Relaxed structures from a DFT study of interstitial H at the coherent twin boundary on (111) in Rh (Fm-3m)

They can include metastable forms and reference structures, such as a clean host or a free molecule. Learned potentials proposed many of the starting structures, and made any amorphous part.

A guest at one site (HRh192), relaxed in r2SCAN:
193
Lattice="8.0634 -4.6554 0 0 9.3109 0 0 0 35.1183" pbc="T T T"
H 1.344 0.776 1.095
Rh 8.037 -3.088 2.216
Rh 4.042 -0.782 2.199
Rh 6.72 -0.773 2.194
Rh 5.378 1.55 2.194
Rh 2.714 1.567 2.216
Rh 8.061 1.551 2.194
Rh 1.344 3.892 2.199
Rh 4.031 3.882 2.194
Rh 6.709 3.873 2.199
Rh 2.691 6.206 2.194
Rh 5.373 6.205 2.194
Rh 1.344 8.505 2.216
Rh 2.69 -1.552 4.396
Rh 5.377 -1.552 4.395
Rh 1.344 0.776 4.408
Rh 4.033 0.774 4.396
Rh 6.72 0.776 4.395
Rh 0.001 3.106 4.396
Rh 2.687 3.106 4.396
Rh 5.375 3.103 4.395
Rh 8.061 3.103 4.396
Rh 1.344 5.433 4.395
Rh 4.032 5.431 4.395
Rh 6.718 5.429 4.396
Rh 4.032 -2.328 6.582
Rh 6.719 -2.327 6.582
Rh 2.689 -0.001 6.584
Rh 5.376 0 6.582
Rh 1.344 2.329 6.584
Rh 4.032 2.328 6.582
Rh 6.719 2.327 6.582
Rh -0.001 4.656 6.582
Rh 2.688 4.656 6.582
Rh 5.375 4.656 6.582
Rh 8.062 4.655 6.584
Rh 1.344 6.982 6.582
Rh 5.376 -3.104 8.782
Rh 1.344 -0.776 8.782
Rh 4.032 -0.776 8.781
Rh 6.72 -0.776 8.782
Rh 0 1.552 8.782
Rh 2.688 1.552 8.782
Rh 5.375 1.551 8.782
Rh 1.344 3.88 8.781
Rh 4.031 3.879 8.782
Rh 6.719 3.879 8.781
Rh 0 6.208 8.782
Rh 2.688 6.208 8.782
Rh 4.032 -2.328 10.981
Rh 6.72 -2.328 10.981
Rh 0 0 10.981
Rh 2.688 0 10.981
Rh 5.376 0 10.981
Rh 1.344 2.328 10.981
Rh 4.032 2.328 10.981
Rh 6.719 2.328 10.981
Rh 0 4.656 10.981
Rh 2.688 4.656 10.981
Rh 5.376 4.655 10.981
Rh 1.344 6.983 10.981
Rh 6.72 -3.88 13.167
Rh 2.688 -1.552 13.167
Rh 5.376 -1.552 13.167
Rh 1.344 0.776 13.167
Rh 4.032 0.776 13.167
Rh 6.72 0.776 13.167
Rh 0 3.104 13.167
Rh 2.688 3.104 13.167
Rh 5.376 3.104 13.167
Rh 1.344 5.431 13.167
Rh 4.032 5.431 13.167
Rh 0 7.759 13.167
Rh 5.376 -3.104 15.363
Rh 1.344 -0.776 15.363
Rh 4.032 -0.776 15.362
Rh 6.72 -0.776 15.363
Rh 0 1.552 15.363
Rh 2.688 1.552 15.363
Rh 5.376 1.552 15.363
Rh 1.344 3.879 15.362
Rh 4.032 3.88 15.363
Rh 6.72 3.88 15.362
Rh 0 6.207 15.363
Rh 2.688 6.207 15.363
Rh 4.032 -2.328 17.557
Rh 6.72 -2.328 17.557
Rh 0 0 17.557
Rh 2.688 0 17.557
Rh 5.376 0 17.557
Rh 1.344 2.328 17.557
Rh 4.032 2.328 17.557
Rh 6.72 2.328 17.557
Rh 0 4.655 17.557
Rh 2.688 4.655 17.557
Rh 5.376 4.655 17.557
Rh 1.344 6.983 17.557
Rh 6.72 -3.88 19.751
Rh 2.688 -1.552 19.751
Rh 5.376 -1.552 19.751
Rh 1.344 0.776 19.751
Rh 4.032 0.776 19.751
Rh 6.72 0.776 19.751
Rh 0 3.104 19.751
Rh 2.688 3.104 19.751
Rh 5.376 3.104 19.751
Rh 1.344 5.431 19.751
Rh 4.032 5.431 19.751
Rh 0 7.759 19.751
Rh 5.376 -3.104 21.947
Rh 1.344 -0.776 21.947
Rh 4.032 -0.776 21.947
Rh 6.72 -0.776 21.947
Rh 0 1.552 21.947
Rh 2.688 1.552 21.947
Rh 5.376 1.552 21.947
Rh 1.344 3.88 21.947
Rh 4.032 3.879 21.947
Rh 6.72 3.88 21.947
Rh 0 6.207 21.947
Rh 2.688 6.207 21.947
Rh 4.032 -2.328 24.133
Rh 6.72 -2.328 24.133
Rh 0 0 24.133
Rh 2.688 0 24.133
Rh 5.376 0 24.133
Rh 1.344 2.328 24.133
Rh 4.032 2.328 24.133
Rh 6.72 2.328 24.133
Rh 0 4.655 24.133
Rh 2.688 4.655 24.133
Rh 5.376 4.656 24.133
Rh 1.344 6.983 24.133
Rh 6.719 -3.879 26.332
Rh 2.688 -1.552 26.332
Rh 5.375 -1.552 26.332
Rh 1.344 0.776 26.332
Rh 4.032 0.776 26.332
Rh 6.72 0.776 26.332
Rh 0 3.104 26.332
Rh 2.688 3.104 26.332
Rh 5.376 3.104 26.332
Rh 1.344 5.431 26.332
Rh 4.032 5.431 26.332
Rh 0 7.759 26.332
Rh 4.031 -2.328 28.531
Rh 6.719 -2.328 28.532
Rh 0 0 28.531
Rh 2.688 0 28.531
Rh 5.375 0 28.531
Rh 1.344 2.328 28.531
Rh 4.032 2.328 28.532
Rh 6.72 2.328 28.531
Rh 0 4.655 28.531
Rh 2.688 4.655 28.531
Rh 5.376 4.656 28.531
Rh 1.344 6.983 28.532
Rh 5.375 -3.104 30.718
Rh 8.062 -3.103 30.717
Rh 4.032 -0.776 30.718
Rh 6.719 -0.775 30.718
Rh 2.689 1.552 30.717
Rh 5.376 1.552 30.718
Rh 1.344 3.88 30.718
Rh 4.032 3.88 30.718
Rh 6.719 3.879 30.718
Rh 0 6.207 30.718
Rh 2.688 6.207 30.718
Rh 1.344 8.534 30.717
Rh 6.718 -3.878 32.913
Rh 5.375 -1.551 32.914
Rh 8.061 -1.551 32.913
Rh 1.344 0.776 32.901
Rh 4.033 0.778 32.913
Rh 6.72 0.776 32.914
Rh 2.69 3.104 32.913
Rh 5.377 3.104 32.914
Rh 1.344 5.43 32.914
Rh 4.032 5.431 32.914
Rh 0.001 7.757 32.913
Rh 2.687 7.757 32.913
Rh 6.709 -2.322 35.109
Rh 2.714 -0.015 35.092
Rh 5.378 0.002 35.114
Rh 8.061 0.001 35.114
Rh 4.042 2.334 35.109
Rh 6.72 2.325 35.114
Rh 1.344 2.358 35.092
Rh 8.037 4.64 35.092
Rh 2.691 4.656 35.114
Rh 5.373 4.657 35.114
Rh 1.344 6.971 35.109
Rh 4.031 6.98 35.114

A guest at one site (HRh192), relaxed in r2SCAN:
193
Lattice="8.0634 -4.6554 0 0 9.3109 0 0 0 35.1183" pbc="T T T"
Rh 4.032 -2.328 -0.002
Rh 6.72 -2.328 -0.002
Rh 0 0 -0.002
Rh 2.688 0 -0.002
Rh 5.376 0 -0.002
Rh 1.344 2.328 -0.002
Rh 4.032 2.328 -0.002
Rh 6.72 2.328 -0.002
Rh 0 4.656 -0.002
Rh 2.688 4.656 -0.002
Rh 5.376 4.656 -0.002
Rh 1.344 6.983 -0.002
Rh 5.376 -3.104 2.191
Rh 1.344 -0.776 2.191
Rh 4.032 -0.776 2.191
Rh 6.72 -0.776 2.192
Rh 0 1.552 2.191
Rh 2.688 1.552 2.192
Rh 5.376 1.552 2.191
Rh 1.344 3.88 2.191
Rh 4.032 3.88 2.191
Rh 6.72 3.88 2.192
Rh 0 6.207 2.191
Rh 2.688 6.207 2.192
Rh 6.72 -3.879 4.386
Rh 2.688 -1.552 4.386
Rh 5.376 -1.552 4.386
Rh 1.344 0.776 4.386
Rh 4.032 0.776 4.386
Rh 6.72 0.776 4.386
Rh 0 3.104 4.386
Rh 2.688 3.104 4.386
Rh 5.376 3.104 4.386
Rh 1.344 5.431 4.386
Rh 4.032 5.431 4.386
Rh 0 7.759 4.386
Rh 4.032 -2.328 6.572
Rh 6.72 -2.328 6.572
Rh 0 0 6.572
Rh 2.688 0 6.572
Rh 5.376 0 6.572
Rh 1.344 2.328 6.572
Rh 4.032 2.328 6.572
Rh 6.72 2.328 6.572
Rh 0 4.655 6.572
Rh 2.688 4.655 6.572
Rh 5.376 4.655 6.572
Rh 1.344 6.983 6.572
Rh 5.376 -3.104 8.771
Rh 1.344 -0.776 8.771
Rh 4.032 -0.776 8.771
Rh 6.72 -0.776 8.771
Rh 0 1.552 8.771
Rh 2.688 1.552 8.771
Rh 5.376 1.552 8.771
Rh 1.344 3.88 8.771
Rh 4.032 3.88 8.771
Rh 6.72 3.88 8.771
Rh 0 6.207 8.771
Rh 2.688 6.207 8.771
Rh 4.032 -2.327 10.969
Rh 6.72 -2.328 10.969
Rh 0 0 10.969
Rh 2.688 0 10.969
Rh 5.376 0 10.969
Rh 1.344 2.328 10.969
Rh 4.032 2.328 10.969
Rh 6.72 2.328 10.969
Rh 0.001 4.655 10.969
Rh 2.688 4.656 10.969
Rh 5.376 4.655 10.969
Rh 1.344 6.984 10.969
Rh 6.719 -3.88 13.156
Rh 2.688 -1.55 13.155
Rh 5.376 -1.552 13.156
Rh 1.344 0.776 13.155
Rh 4.032 0.776 13.155
Rh 6.72 0.776 13.156
Rh 0.001 3.103 13.155
Rh 2.688 3.104 13.155
Rh 5.375 3.103 13.155
Rh 1.344 5.432 13.156
Rh 4.032 5.432 13.156
Rh 0 7.759 13.156
Rh 1.344 -0.776 15.35
Rh 4.033 -0.776 15.35
Rh -0.001 1.552 15.35
Rh 2.688 1.552 15.35
Rh 5.377 1.552 15.35
Rh 1.344 3.881 15.35
Rh 4.032 3.881 15.35
Rh 5.376 -3.104 15.352
Rh 6.721 -0.777 15.35
Rh 6.718 3.879 15.35
Rh 0 6.207 15.352
Rh 2.688 6.209 15.35
Rh 4.032 -2.325 17.547
Rh 6.722 -2.329 17.547
Rh 2.688 -0.001 17.54
Rh 5.385 -0.005 17.536
Rh 1.343 2.328 17.54
Rh 4.033 2.328 17.54
Rh 6.718 2.326 17.547
Rh 0.003 4.655 17.547
Rh 2.688 4.666 17.536
Rh 5.373 4.655 17.547
Rh 8.055 4.651 17.536
Rh 1.344 6.986 17.547
Rh 5.382 -1.563 19.748
Rh 8.059 -1.549 19.75
Rh 1.267 0.732 19.717
Rh 4.109 0.732 19.717
Rh 6.733 0.776 19.748
Rh 5.38 3.106 19.75
Rh 8.057 3.092 19.748
Rh 2.688 3.192 19.717
Rh 1.337 5.443 19.748
Rh 4.039 5.443 19.748
Rh 6.706 5.432 19.748
Rh 2.688 7.754 19.75
H 2.688 1.552 20.302
Rh 5.376 -3.104 21.952
Rh 8.057 -3.101 21.955
Rh 4.033 -0.783 21.955
Rh 6.719 -0.775 21.95
Rh 2.688 1.552 22.046
Rh 5.383 1.554 21.955
Rh 1.339 3.884 21.955
Rh 4.037 3.884 21.955
Rh 6.72 3.88 21.95
Rh 0 6.207 21.952
Rh 2.688 6.207 21.95
Rh 1.343 8.528 21.955
Rh 4.033 -2.329 24.141
Rh 6.718 -2.328 24.141
Rh 0 0 24.14
Rh 5.376 0 24.14
Rh 6.722 2.328 24.141
Rh -0.001 4.657 24.141
Rh 2.688 4.656 24.14
Rh 5.377 4.657 24.141
Rh 1.343 6.982 24.141
Rh 2.688 -0.011 24.155
Rh 1.335 2.333 24.155
Rh 4.041 2.333 24.155
Rh 6.72 -3.879 26.341
Rh 5.375 -1.552 26.341
Rh 8.061 -1.55 26.344
Rh 1.343 0.775 26.345
Rh 4.033 0.775 26.345
Rh 6.72 0.777 26.341
Rh 2.688 3.105 26.345
Rh 5.379 3.105 26.344
Rh 1.343 5.431 26.341
Rh 4.033 5.431 26.341
Rh 0.001 7.759 26.341
Rh 2.688 7.756 26.344
Rh 4.032 -2.328 28.541
Rh 6.719 -2.328 28.541
Rh 0 0 28.541
Rh 2.688 0 28.542
Rh 5.376 0 28.541
Rh 1.344 2.328 28.542
Rh 4.032 2.328 28.542
Rh 6.72 2.328 28.541
Rh 0 4.656 28.541
Rh 2.688 4.656 28.541
Rh 5.376 4.656 28.541
Rh 1.344 6.983 28.541
Rh 5.376 -3.104 30.728
Rh 1.344 -0.776 30.727
Rh 4.032 -0.776 30.727
Rh 6.72 -0.776 30.727
Rh 0 1.552 30.727
Rh 2.688 1.552 30.727
Rh 5.376 1.552 30.727
Rh 1.344 3.88 30.727
Rh 4.032 3.88 30.727
Rh 6.72 3.88 30.727
Rh 0 6.207 30.728
Rh 2.688 6.207 30.727
Rh 6.72 -3.88 32.922
Rh 2.688 -1.552 32.922
Rh 5.376 -1.552 32.922
Rh 1.344 0.776 32.922
Rh 4.032 0.776 32.922
Rh 6.72 0.776 32.922
Rh 0 3.104 32.922
Rh 2.688 3.104 32.922
Rh 5.376 3.104 32.922
Rh 1.344 5.432 32.922
Rh 4.032 5.432 32.922
Rh 0 7.759 32.922
